Relaxed structures from a DFT study of interstitial H in amorphous Ga-Zn oxide (Ga:Zn = 1:1)

They can include metastable forms and reference structures, such as a clean host or a free molecule. Learned potentials proposed many of the starting structures, and made any amorphous part.

A periodic cell (Ga36HO90Zn36, charge +1), relaxed in HSE06:
163
Lattice="12.65 0 0 0 12.65 0 0 0 12.65" pbc="T T T"
O 5.369 3.46 0.102
O 7.868 7.219 0.07
O 7.175 10.04 0.141
Zn 10.677 0.149 0.407
O 10.164 9.234 0.379
O 5.631 0.509 0.475
Ga 6.502 8.369 0.579
O 11.152 6.549 0.709
Ga 3.951 12.358 0.7
Ga 9.248 3.146 0.809
Ga 3.933 4.266 0.924
O 4.273 10.554 0.885
Zn 7.063 11.883 0.922
O 10.681 1.976 1.049
Ga 6.166 2.163 1.127
O 2.584 2.997 1.105
Zn 9.52 7.508 1.079
Zn 2.579 9.533 1.22
O 1.135 5.893 1.29
Zn 11.682 9.885 1.274
O 0.914 10.624 1.271
O 7.889 2.229 1.741
O 9.61 4.578 1.881
Ga 12.046 5.614 2.003
O 11.312 11.827 1.999
O 3.996 5.667 2.075
O 3.361 0.318 2.338
O 0.599 1.176 2.303
O 6.149 8.337 2.388
Ga 0.462 11.986 2.438
Ga 2.356 1.823 2.499
Ga 11.7 2.247 2.498
Ga 2.354 6.428 2.517
O 5.27 2.48 2.74
O 2.397 8.261 2.661
O 12.355 3.937 2.786
O 6.474 11.926 2.864
Zn 5.495 6.598 2.964
O 9.137 7.259 3.006
O 11.687 9.242 3.134
Zn 5.311 10.15 3.097
O 6.763 5.14 3.214
Ga 8.618 5.399 3.151
Zn 5.083 0.561 3.313
Zn 10.415 11.089 3.517
O 8.846 10.097 3.589
Zn 8.498 1.897 3.654
O 11.843 6.478 3.665
Zn 0.898 9.286 3.748
Ga 10.684 7.908 3.905
Zn 7.71 8.55 3.896
Ga 6.048 3.61 4.007
O 0.994 11.274 4.037
O 9.092 0.142 4.12
O 10.686 2.213 4.083
O 2.266 2.488 4.183
O 2.014 5.648 4.16
O 3.736 10.282 4.208
Zn 1.047 3.932 4.256
Ga 7.73 11.438 4.268
Zn 3.377 8.477 4.599
Zn 10.961 4.122 4.749
O 6.509 9.952 4.676
O 9.263 4.864 4.755
O 4.648 6.96 4.777
O 7.304 2.719 4.974
O 4.385 0.735 5.131
O 4.619 3.818 5.187
Zn 0.489 6.499 5.218
Ga 10.583 0.804 5.35
O 1.538 8.267 5.305
O 11.153 11.632 5.269
Zn 3.537 5.425 5.35
O 7.556 7.364 5.427
Ga 3.575 2.343 5.467
Zn 3.439 11.571 5.551
O 12.559 4.501 5.712
O 10.643 8.395 5.694
Ga 0.348 11.833 5.669
O 12.492 1.037 6.008
Ga 5.961 6.951 6.128
O 7.352 12.052 6.08
Zn 8.458 5.84 6.184
Zn 5.76 0.402 6.456
Zn 6.295 10.131 6.509
Zn 10.765 10.176 6.578
O 1.952 12.277 6.618
O 9.621 1.244 6.857
Zn 7.177 3.268 6.898
O 6.602 5.331 6.997
O 4.786 11.318 7.048
O 2.624 2.493 7.089
Zn 0.935 8.627 7.091
O 0.161 10.454 7.105
Ga 1.216 1.263 7.219
O 3.081 5.552 7.21
O 12.599 6.902 7.229
Ga 10.816 7.407 7.267
O 9.874 5.902 7.423
O 5.174 8.062 7.353
Ga 8.578 12.456 7.4
O 6.008 1.894 7.594
Zn 12.611 4.875 7.584
O 9.5 10.945 7.739
Zn 3.575 7.115 8.176
O 7.036 9.838 8.219
Ga 2.973 4.019 8.256
Zn 10.047 2.249 8.488
O 10.37 8.65 8.521
O 2.231 8.544 8.636
Ga 1.062 11.319 8.552
O 8.467 3.482 8.689
O 0.58 0.486 8.833
O 11.352 3.784 8.838
Zn 5.972 5.34 8.833
H 2.79 9.325 8.761
Ga 4.533 11.174 8.832
O 1.279 4.183 8.871
Ga 8.736 9.555 8.851
O 7.883 0.244 9.064
Zn 9.794 4.993 9.079
Ga 6.013 8.49 9.077
Ga 6.316 1.168 9.242
O 4.5 4.14 9.239
O 2.749 11.482 9.249
O 4.958 6.9 9.62
O 10.474 0.974 9.845
O 7.685 8.065 9.824
O 5.085 12.615 9.804
O 4.795 9.674 9.852
O 0.406 10.242 9.933
Ga 0.024 3.739 10.14
Zn 11.265 9.473 10.096
Zn 3.255 0.441 10.308
Ga 12.158 0.761 10.399
O 7.096 5.249 10.447
O 9.454 10.352 10.445
O 6.329 2.461 10.532
Ga 7.815 3.543 10.471
Zn 9.132 12.433 10.476
O 9.852 6.17 10.64
Ga 1.343 8.612 10.593
O 3.21 2.298 10.706
Ga 4.674 3.342 10.921
O 2.344 7.08 10.925
Ga 8.107 6.699 10.963
O 12.26 8.007 10.962
O 0.304 2.25 11.13
Ga 4.121 6.715 11.247
O 12.594 5.088 11.345
Ga 11.424 6.485 11.545
O 9.047 3.251 11.695
Zn 4.255 9.713 11.696
O 12.094 12.221 11.774
O 3.59 5.02 11.875
O 2.272 9.633 11.85
Zn 1.127 11.267 11.952
Zn 1.938 2.055 12.144
Zn 1.612 5.696 12.062
O 2.558 0.068 12.182
Ga 8.915 10.247 12.226
O 4.948 7.939 12.331
O 8.877 12.118 12.486

A periodic cell (Ga36HO90Zn36, charge +1), relaxed in r2SCAN:
163
Lattice="12.65 0 0 0 12.65 0 0 0 12.65" pbc="T T T"
O 7.925 7.234 0.041
O 5.445 3.452 0.134
O 7.272 10.042 0.21
Zn 10.774 0.13 0.347
O 10.297 9.243 0.319
O 5.773 0.513 0.484
Ga 6.547 8.374 0.569
O 11.243 6.622 0.673
Ga 4.089 12.406 0.697
Ga 9.339 3.145 0.77
O 4.299 10.577 0.908
O 10.769 1.96 0.993
Ga 4.007 4.259 0.959
Zn 9.584 7.538 1.023
Zn 7.174 11.874 0.971
O 2.643 2.999 1.142
Ga 6.265 2.176 1.155
Zn 11.827 9.849 1.245
O 1.154 5.815 1.323
O 1.076 10.645 1.384
O 7.993 2.27 1.762
O 9.744 4.613 1.813
Ga 12.024 5.574 1.979
Zn 2.834 9.935 2.016
O 11.359 11.796 1.958
O 4.025 5.673 2.1
O 0.641 1.161 2.324
O 3.443 0.295 2.358
O 6.196 8.334 2.39
Ga 2.415 1.794 2.51
Ga 11.731 2.226 2.494
Ga 2.36 6.403 2.539
Ga 0.473 11.985 2.51
O 5.359 2.454 2.776
O 12.372 3.914 2.807
O 2.36 8.219 2.783
O 9.141 7.266 2.938
O 6.508 11.897 2.893
Zn 5.527 6.604 2.978
Ga 8.665 5.397 3.065
O 11.675 9.243 3.107
Zn 5.442 10.118 3.088
O 6.807 5.133 3.156
Zn 5.155 0.556 3.366
Zn 10.373 11.092 3.447
O 11.867 6.467 3.645
O 8.819 10.092 3.625
Zn 8.536 1.923 3.678
Ga 10.681 7.879 3.859
Zn 7.733 8.522 3.941
Zn 0.797 9.193 3.86
O 10.663 2.194 4.049
Ga 6.104 3.631 4.031
O 3.691 10.27 3.986
O 9.069 0.133 4.132
O 1.042 11.227 4.081
O 2.304 2.453 4.195
O 2.029 5.623 4.195
Zn 1.087 3.896 4.259
Ga 7.715 11.429 4.353
Zn 3.363 8.443 4.62
Zn 10.99 4.104 4.729
O 9.307 4.873 4.674
O 6.482 9.915 4.736
O 4.67 6.973 4.776
O 7.367 2.761 5.011
O 4.361 0.686 5.146
O 4.649 3.833 5.179
Zn 0.495 6.462 5.227
O 11.131 11.61 5.214
Ga 10.566 0.787 5.339
Zn 3.557 5.439 5.387
O 7.564 7.316 5.432
O 1.548 8.26 5.379
Zn 3.355 11.536 5.444
Ga 3.626 2.344 5.477
O 10.601 8.382 5.633
O 12.578 4.422 5.711
Ga 0.309 11.815 5.668
O 12.483 1.041 5.929
Zn 8.405 5.712 6.131
O 7.275 12.067 6.107
Ga 5.956 6.952 6.165
Zn 10.735 10.151 6.548
Zn 5.62 0.274 6.579
Zn 6.131 10.01 6.557
O 1.923 12.281 6.625
O 9.623 1.229 6.867
Zn 7.214 3.188 6.948
O 6.584 5.313 6.988
O 0.12 10.436 7.048
O 4.603 11.206 7.041
Ga 1.202 1.336 7.146
O 2.634 2.543 7.066
O 3.148 5.638 7.241
O 12.517 6.839 7.157
Ga 10.729 7.331 7.161
Zn 0.912 8.568 7.175
O 5.164 8.123 7.343
O 9.844 5.787 7.36
Ga 8.532 12.456 7.394
O 5.984 1.842 7.59
Zn 12.572 4.852 7.574
O 9.458 10.931 7.696
Zn 3.453 7.3 8.219
Ga 2.995 4.086 8.251
O 6.947 9.909 8.265
O 10.243 8.575 8.406
Ga 1.048 11.39 8.423
Zn 10.059 2.208 8.513
O 0.542 0.59 8.745
O 8.468 3.444 8.673
O 2.062 8.562 8.68
O 1.287 4.218 8.85
Zn 5.958 5.369 8.812
Ga 8.659 9.558 8.802
O 11.356 3.754 8.862
Ga 4.327 11.068 8.865
O 7.9 0.264 9.082
Zn 9.797 4.972 9.07
Ga 5.96 8.523 9.138
O 4.532 4.129 9.226
Ga 6.282 1.12 9.254
O 2.611 11.576 9.332
O 4.941 6.907 9.594
O 12.612 10.533 9.741
O 5.012 12.574 9.716
O 7.663 8.054 9.792
O 10.502 0.969 9.91
Zn 11.141 9.264 9.975
O 4.756 9.67 9.962
Ga 0.064 3.755 10.141
Zn 3.235 0.517 10.272
Ga 12.228 0.815 10.364
O 7.102 5.241 10.431
Ga 1.456 8.511 10.442
O 9.427 10.31 10.407
O 6.323 2.429 10.541
Ga 7.806 3.519 10.456
H 12.435 11.104 10.535
Zn 9.153 12.396 10.455
O 9.893 6.197 10.6
O 3.208 2.35 10.707
O 12.324 7.987 10.783
Ga 4.694 3.371 10.932
Ga 8.129 6.696 10.928
O 2.413 7.044 11.04
O 0.345 2.276 11.162
Ga 4.193 6.679 11.26
O 12.633 5.085 11.368
Ga 11.485 6.506 11.5
O 2.137 9.726 11.614
O 9.075 3.265 11.664
O 12.269 12.197 11.722
Zn 4.049 9.614 11.792
O 3.672 4.97 11.882
Zn 1.656 5.669 12.12
O 2.674 0.161 12.234
Zn 1.981 2.11 12.175
Ga 8.986 10.233 12.216
Zn 1.349 11.347 12.164
O 4.992 7.927 12.345
O 8.972 12.108 12.48

A periodic cell (Ga36HO90Zn36, charge +1), relaxed in HSE06:
163
Lattice="12.65 0 0 0 12.65 0 0 0 12.65" pbc="T T T"
O 7.923 7.236 0.036
O 5.435 3.442 0.132
O 7.278 10.037 0.214
O 10.291 9.236 0.321
Zn 10.772 0.133 0.351
O 5.768 0.51 0.492
Ga 6.55 8.374 0.57
O 11.238 6.592 0.665
Ga 4.085 12.406 0.697
Ga 9.325 3.141 0.777
O 4.285 10.582 0.897
O 10.759 1.962 1.002
Ga 4.005 4.256 0.952
Zn 9.585 7.523 1.022
Zn 7.169 11.869 0.967
O 2.639 3 1.137
Ga 6.261 2.174 1.153
O 1.163 5.824 1.326
Zn 11.811 9.85 1.261
O 1.073 10.653 1.387
O 7.985 2.252 1.759
O 9.704 4.607 1.816
Ga 12.045 5.589 1.981
Zn 2.831 9.94 2.019
O 11.356 11.791 1.962
O 4.023 5.671 2.089
O 3.439 0.308 2.348
O 0.633 1.161 2.329
O 6.195 8.331 2.388
Ga 2.405 1.797 2.502
Ga 11.727 2.231 2.493
Ga 2.369 6.407 2.54
Ga 0.465 11.986 2.51
O 5.365 2.455 2.773
O 12.36 3.921 2.797
O 2.36 8.219 2.781
O 9.15 7.265 2.941
O 6.507 11.898 2.899
Zn 5.525 6.599 2.98
Ga 8.658 5.401 3.075
O 11.671 9.241 3.116
Zn 5.45 10.116 3.105
O 6.804 5.132 3.167
Zn 5.147 0.56 3.358
Zn 10.372 11.1 3.463
O 11.876 6.481 3.637
O 8.817 10.101 3.628
Zn 8.533 1.913 3.677
Ga 10.68 7.878 3.864
Zn 7.736 8.529 3.941
Zn 0.797 9.199 3.86
Ga 6.103 3.628 4.029
O 3.692 10.266 3.989
O 9.074 0.132 4.144
O 10.672 2.187 4.052
O 1.028 11.232 4.08
O 2.302 2.465 4.18
Zn 1.08 3.906 4.248
O 2.034 5.625 4.191
Ga 7.716 11.431 4.355
Zn 3.353 8.438 4.615
Zn 10.982 4.096 4.72
O 9.311 4.89 4.678
O 6.49 9.921 4.745
O 4.668 6.971 4.782
O 7.37 2.769 5.005
O 4.362 0.692 5.143
O 4.646 3.822 5.171
Zn 0.495 6.463 5.224
O 11.136 11.615 5.226
Ga 10.572 0.787 5.347
Zn 3.561 5.433 5.386
O 7.549 7.318 5.425
O 1.542 8.26 5.378
Ga 3.615 2.341 5.463
Zn 3.366 11.54 5.451
O 10.598 8.381 5.635
O 12.572 4.429 5.7
Ga 0.311 11.818 5.671
O 12.486 1.037 5.938
Zn 8.407 5.732 6.131
O 7.282 12.07 6.108
Ga 5.954 6.948 6.166
Zn 5.627 0.278 6.571
Zn 6.138 10.013 6.566
Zn 10.74 10.155 6.558
O 1.923 12.282 6.617
O 9.632 1.217 6.874
Zn 7.193 3.191 6.945
O 6.582 5.314 6.989
O 4.613 11.209 7.042
Ga 1.208 1.327 7.146
O 2.632 2.538 7.054
O 0.13 10.441 7.053
O 3.157 5.63 7.241
O 12.509 6.84 7.153
Ga 10.729 7.338 7.165
Zn 0.912 8.564 7.176
O 9.828 5.814 7.374
O 5.174 8.112 7.351
Ga 8.536 12.452 7.396
O 5.989 1.833 7.598
Zn 12.571 4.851 7.564
O 9.454 10.927 7.699
Ga 2.996 4.08 8.241
Zn 3.464 7.292 8.226
O 6.959 9.893 8.266
O 10.251 8.584 8.406
Ga 1.042 11.396 8.43
Zn 10.055 2.208 8.519
O 0.546 0.592 8.744
O 8.469 3.442 8.685
O 2.051 8.532 8.687
O 1.289 4.206 8.833
Zn 5.953 5.369 8.819
Ga 8.666 9.554 8.808
O 11.359 3.761 8.857
Ga 4.332 11.07 8.861
O 7.901 0.26 9.081
Zn 9.795 4.97 9.067
Ga 5.966 8.522 9.14
O 4.524 4.127 9.225
Ga 6.29 1.117 9.258
O 2.617 11.58 9.31
O 4.944 6.909 9.605
O 12.599 10.557 9.744
O 5.021 12.569 9.71
O 7.665 8.049 9.795
O 10.507 0.967 9.912
Zn 11.15 9.268 9.976
O 4.763 9.673 9.952
Ga 0.068 3.76 10.127
Zn 3.254 0.507 10.278
Ga 12.229 0.821 10.361
O 7.112 5.24 10.428
Ga 1.459 8.497 10.449
O 9.425 10.301 10.413
O 6.32 2.433 10.533
Ga 7.803 3.519 10.46
H 12.425 11.126 10.534
Zn 9.159 12.387 10.45
O 9.893 6.194 10.604
O 3.215 2.345 10.706
O 12.326 7.986 10.79
Ga 4.692 3.368 10.928
Ga 8.131 6.694 10.928
O 0.346 2.284 11.146
O 2.427 7.053 11.066
O 12.648 5.096 11.343
Ga 4.201 6.68 11.268
Ga 11.486 6.5 11.495
O 2.134 9.731 11.596
O 9.053 3.258 11.677
O 12.272 12.209 11.719
Zn 4.046 9.611 11.784
O 3.684 4.973 11.881
Zn 1.66 5.669 12.121
O 2.678 0.159 12.229
Zn 1.984 2.106 12.163
Ga 8.987 10.228 12.219
Zn 1.349 11.347 12.166
O 5 7.93 12.343
O 8.978 12.097 12.477

A periodic cell (Ga36HO90Zn36, charge +1), relaxed in r2SCAN:
163
Lattice="12.65 0 0 0 12.65 0 0 0 12.65" pbc="T T T"
O 5.41 3.458 0.109
O 7.888 7.195 0.082
O 7.185 10.036 0.156
O 10.189 9.229 0.34
Zn 10.676 0.157 0.397
O 5.657 0.507 0.473
Ga 6.537 8.359 0.604
O 11.209 6.6 0.678
Ga 3.965 12.372 0.691
Ga 9.279 3.174 0.804
O 4.271 10.553 0.883
Zn 7.079 11.872 0.944
O 10.695 1.986 1.032
Ga 3.974 4.221 0.97
Ga 6.204 2.155 1.137
O 2.586 2.99 1.11
Zn 9.553 7.506 1.057
Zn 11.695 9.879 1.25
O 0.918 10.625 1.246
O 1.117 5.839 1.329
Zn 2.595 9.608 1.303
O 7.921 2.278 1.766
O 9.697 4.622 1.866
Ga 11.986 5.578 2
O 11.305 11.823 1.99
O 4.001 5.665 2.074
O 3.374 0.303 2.344
O 0.602 1.168 2.294
O 6.152 8.34 2.408
Ga 0.457 11.979 2.428
Ga 2.36 1.807 2.506
Ga 11.699 2.231 2.503
Ga 2.344 6.412 2.533
O 5.269 2.485 2.735
O 2.381 8.253 2.659
O 12.361 3.915 2.798
O 6.463 11.918 2.869
Zn 5.5 6.599 2.979
O 9.131 7.265 2.98
Ga 8.634 5.406 3.13
O 11.681 9.238 3.117
Zn 5.314 10.139 3.108
O 6.776 5.132 3.175
Zn 5.087 0.558 3.331
O 8.818 10.096 3.55
Zn 10.397 11.075 3.498
Zn 8.514 1.912 3.678
O 11.818 6.456 3.668
Zn 0.871 9.267 3.776
Ga 10.675 7.904 3.896
Zn 7.71 8.541 3.906
Ga 6.061 3.615 4.007
O 1.008 11.26 4.023
O 9.077 0.134 4.118
O 10.656 2.209 4.074
O 2.275 2.471 4.191
O 2.007 5.639 4.181
O 3.717 10.282 4.183
Zn 1.054 3.91 4.261
Ga 7.717 11.435 4.283
Zn 3.363 8.477 4.603
O 9.259 4.845 4.737
O 6.498 9.939 4.692
Zn 10.962 4.114 4.763
O 4.636 6.968 4.771
O 7.305 2.719 4.99
O 4.376 0.718 5.141
O 4.626 3.831 5.18
Zn 0.469 6.489 5.213
O 11.144 11.616 5.247
Ga 10.579 0.791 5.341
O 1.53 8.26 5.315
Zn 3.53 5.432 5.369
O 7.535 7.32 5.398
Ga 3.593 2.346 5.475
Zn 3.418 11.55 5.55
O 12.563 4.445 5.718
O 10.595 8.401 5.679
Ga 0.342 11.814 5.653
O 12.495 1.034 5.955
Ga 5.94 6.945 6.141
O 7.328 12.047 6.089
Zn 8.429 5.795 6.173
Zn 5.723 0.364 6.497
Zn 6.253 10.097 6.522
Zn 10.784 10.166 6.585
O 1.943 12.274 6.636
O 9.618 1.25 6.85
Zn 7.18 3.253 6.917
O 6.585 5.319 7.001
O 2.623 2.516 7.084
Zn 0.977 8.578 7.143
O 0.158 10.433 7.07
O 4.74 11.281 7.063
Ga 1.198 1.295 7.191
O 3.152 5.589 7.232
O 12.554 6.858 7.165
Ga 10.784 7.396 7.243
O 9.83 5.891 7.423
O 5.174 8.071 7.371
Ga 8.572 12.455 7.393
O 5.987 1.888 7.594
Zn 12.612 4.879 7.579
O 9.515 10.953 7.734
Ga 2.994 4.047 8.25
Zn 3.497 7.243 8.187
O 7.041 9.826 8.209
Zn 10.048 2.246 8.48
O 10.371 8.645 8.513
Ga 1.087 11.344 8.484
O 8.466 3.483 8.68
O 2.101 8.443 8.69
O 0.55 0.521 8.791
O 11.357 3.778 8.828
Zn 5.948 5.354 8.825
Ga 8.739 9.557 8.834
O 1.3 4.226 8.875
Ga 4.445 11.119 8.854
O 7.888 0.246 9.062
Zn 9.805 4.993 9.086
Ga 6.016 8.489 9.096
Ga 6.299 1.137 9.24
O 4.517 4.119 9.254
O 2.709 11.536 9.31
O 4.907 6.894 9.636
O 7.689 8.057 9.838
O 5.063 12.591 9.791
O 10.464 0.994 9.861
O 4.858 9.687 9.916
O 0.339 10.384 9.918
Ga 0.039 3.732 10.125
Zn 11.247 9.511 10.085
Zn 3.245 0.472 10.297
Ga 1.337 8.764 10.335
Ga 12.163 0.753 10.382
O 9.445 10.369 10.434
O 6.343 2.427 10.545
Ga 7.809 3.542 10.462
O 7.074 5.255 10.455
Zn 9.126 12.446 10.481
O 9.89 6.182 10.637
O 3.2 2.305 10.739
Ga 4.693 3.31 10.93
O 12.32 8.046 10.87
Ga 8.134 6.687 10.964
O 0.304 2.252 11.133
O 12.639 5.11 11.314
Ga 4.248 6.63 11.311
O 2.395 7.172 11.335
Ga 11.49 6.541 11.507
O 9.055 3.295 11.691
Zn 4.271 9.721 11.714
O 2.259 9.598 11.801
O 12.101 12.248 11.794
O 3.598 4.968 11.882
Zn 1.121 11.26 11.913
H 2.38 7.89 12.008
O 2.549 0.061 12.195
Zn 1.917 2.025 12.165
Zn 1.637 5.496 12.16
Ga 8.92 10.253 12.221
O 4.968 7.922 12.377
O 8.872 12.127 12.494

A periodic cell (Ga36HO90Zn36, charge +1), relaxed in HSE06:
163
Lattice="12.65 0 0 0 12.65 0 0 0 12.65" pbc="T T T"
O 5.396 3.45 0.108
O 7.889 7.203 0.074
O 7.195 10.032 0.165
O 10.19 9.224 0.339
Zn 10.681 0.158 0.399
O 5.657 0.506 0.483
Ga 6.541 8.36 0.607
O 11.21 6.575 0.669
Ga 3.966 12.373 0.69
Ga 9.269 3.171 0.811
O 4.259 10.559 0.862
Zn 7.077 11.867 0.945
O 10.687 1.986 1.042
Ga 3.965 4.222 0.962
Ga 6.2 2.156 1.135
O 2.584 2.988 1.109
Zn 9.557 7.493 1.052
O 0.918 10.63 1.25
O 1.127 5.836 1.338
Zn 2.593 9.611 1.301
Zn 11.686 9.879 1.266
O 7.913 2.268 1.765
O 9.663 4.621 1.863
Ga 12.004 5.59 2.001
O 11.305 11.819 1.993
O 3.998 5.662 2.068
O 3.373 0.313 2.335
O 0.597 1.166 2.299
O 6.156 8.335 2.408
Ga 0.451 11.977 2.431
Ga 2.354 1.807 2.5
Ga 11.697 2.231 2.502
Ga 2.353 6.414 2.536
O 5.276 2.483 2.733
O 2.38 8.251 2.656
O 12.344 3.921 2.795
O 6.463 11.914 2.879
Zn 5.499 6.595 2.983
O 9.141 7.264 2.979
Ga 8.627 5.41 3.134
O 11.679 9.237 3.124
Zn 5.33 10.133 3.137
O 6.773 5.131 3.181
Zn 5.083 0.561 3.325
Zn 10.396 11.088 3.512
O 8.822 10.104 3.558
Zn 8.51 1.904 3.68
O 11.826 6.468 3.659
Zn 0.871 9.27 3.776
Ga 10.675 7.905 3.898
Zn 7.718 8.546 3.91
Ga 6.059 3.614 4.002
O 0.997 11.264 4.024
O 9.08 0.135 4.133
O 10.667 2.199 4.075
O 2.274 2.479 4.178
O 2.015 5.641 4.18
O 3.728 10.273 4.197
Zn 1.052 3.92 4.251
Ga 7.721 11.436 4.288
Zn 3.353 8.47 4.608
Zn 10.962 4.111 4.736
O 9.265 4.857 4.734
O 6.516 9.942 4.707
O 4.638 6.965 4.779
O 7.304 2.729 4.985
O 4.377 0.723 5.139
O 4.621 3.821 5.172
Zn 0.468 6.487 5.21
O 1.522 8.259 5.315
O 11.148 11.623 5.257
Ga 10.587 0.794 5.351
Zn 3.537 5.428 5.372
O 7.524 7.315 5.391
Ga 3.584 2.343 5.463
Zn 3.427 11.552 5.556
O 12.558 4.452 5.705
O 10.593 8.401 5.677
Ga 0.344 11.817 5.657
O 12.501 1.031 5.964
Ga 5.941 6.943 6.145
O 7.331 12.055 6.093
Zn 8.429 5.802 6.168
Zn 5.721 0.369 6.496
Zn 6.265 10.119 6.533
Zn 10.785 10.171 6.592
O 1.942 12.272 6.631
O 9.629 1.24 6.859
Zn 7.15 3.258 6.913
O 6.582 5.318 7.004
O 2.622 2.51 7.075
Zn 0.968 8.574 7.142
O 0.163 10.439 7.074
O 4.745 11.286 7.069
Ga 1.205 1.284 7.193
O 3.161 5.585 7.236
O 12.54 6.857 7.161
Ga 10.777 7.4 7.238
O 9.81 5.915 7.435
O 5.183 8.056 7.381
Ga 8.574 12.456 7.396
O 5.991 1.88 7.605
Zn 12.601 4.874 7.568
O 9.504 10.951 7.734
Ga 2.993 4.044 8.242
Zn 3.502 7.239 8.199
O 7.047 9.817 8.214
Zn 10.041 2.245 8.493
O 10.371 8.654 8.501
Ga 1.082 11.345 8.489
O 8.466 3.481 8.697
O 2.089 8.431 8.689
O 0.551 0.518 8.79
O 11.357 3.785 8.829
Zn 5.941 5.355 8.833
Ga 8.739 9.554 8.838
O 1.297 4.208 8.852
Ga 4.444 11.12 8.854
O 7.889 0.246 9.062
Zn 9.799 4.992 9.081
Ga 6.019 8.49 9.097
Ga 6.306 1.135 9.247
O 4.507 4.119 9.255
O 2.709 11.538 9.298
O 4.911 6.897 9.647
O 7.688 8.052 9.833
O 5.068 12.588 9.784
O 10.47 0.988 9.865
O 4.859 9.688 9.909
O 0.336 10.38 9.916
Ga 0.044 3.74 10.114
Zn 11.246 9.5 10.08
Zn 3.26 0.466 10.302
Ga 1.324 8.763 10.325
Ga 12.166 0.761 10.381
O 9.442 10.357 10.438
O 6.337 2.432 10.54
Ga 7.805 3.543 10.469
O 7.081 5.254 10.455
Zn 9.131 12.434 10.475
O 9.887 6.18 10.639
O 3.206 2.301 10.739
Ga 4.69 3.309 10.927
O 12.318 8.036 10.864
Ga 8.133 6.688 10.962
O 0.308 2.261 11.117
O 0.005 5.122 11.293
Ga 4.253 6.634 11.318
O 2.411 7.179 11.335
Ga 11.487 6.531 11.499
O 9.034 3.288 11.705
Zn 4.267 9.712 11.707
O 2.249 9.581 11.796
O 12.113 12.262 11.793
O 3.603 4.976 11.884
Zn 1.127 11.262 11.923
H 2.393 7.931 11.968
O 2.559 0.061 12.19
Zn 1.919 2.025 12.155
Zn 1.636 5.53 12.161
Ga 8.924 10.248 12.224
O 4.98 7.924 12.374
O 8.881 12.115 12.491
